Relaxed surfaces of Mg2PtTi2O8 (C2/m)

Miller indices refer to the conventional cell with roughly a = 10.0 Å, b = 6.0 Å, c = 5.0 Å, beta = 110.0°. A slab's termination, or an adsorbate's site, needn't be the most stable one. Unless it was free, the lattice is the bulk crystal's, which may come from another functional.

A (100) slab (6 Mg, 24 O, 3 Pt and 6 Ti atoms), relaxed in r2SCAN:
39
Lattice="5.1284 0 0 0 5.8433 0 0 0 28.5127" pbc="T T F"
Mg 1.698 0 7.913
O 3.54 0 8.318
O 0.706 1.571 8.25
O 0.706 4.273 8.25
O 3.4 2.922 8.388
Ti 4.285 1.426 9.382
Pt 1.673 2.922 9.381
Ti 4.285 4.417 9.382
O 5.031 0 10.405
O 5.069 2.922 10.422
O 2.63 1.564 10.548
O 2.63 4.279 10.548
Mg 1.594 0 11.456
Mg 2.641 2.922 12.19
O 1.599 1.337 13.066
O 1.599 4.507 13.066
O 4.295 0 13.245
O 4.32 2.922 13.268
Pt 2.564 0 14.256
Ti 0 1.517 14.256
Ti 0 4.326 14.256
O 0.808 2.922 15.245
O 0.833 0 15.268
O 3.53 1.337 15.446
O 3.53 4.507 15.446
Mg 2.487 2.922 16.323
Mg 3.535 0 17.056
O 2.498 1.564 17.965
O 2.498 4.279 17.965
O 0.097 0 18.108
O 0.059 2.922 18.09
Ti 0.844 1.426 19.131
Pt 3.456 2.922 19.131
Ti 0.844 4.417 19.131
O 1.729 2.922 20.125
O 1.589 0 20.194
O 4.422 1.571 20.262
O 4.422 4.273 20.262
Mg 3.431 0 20.599
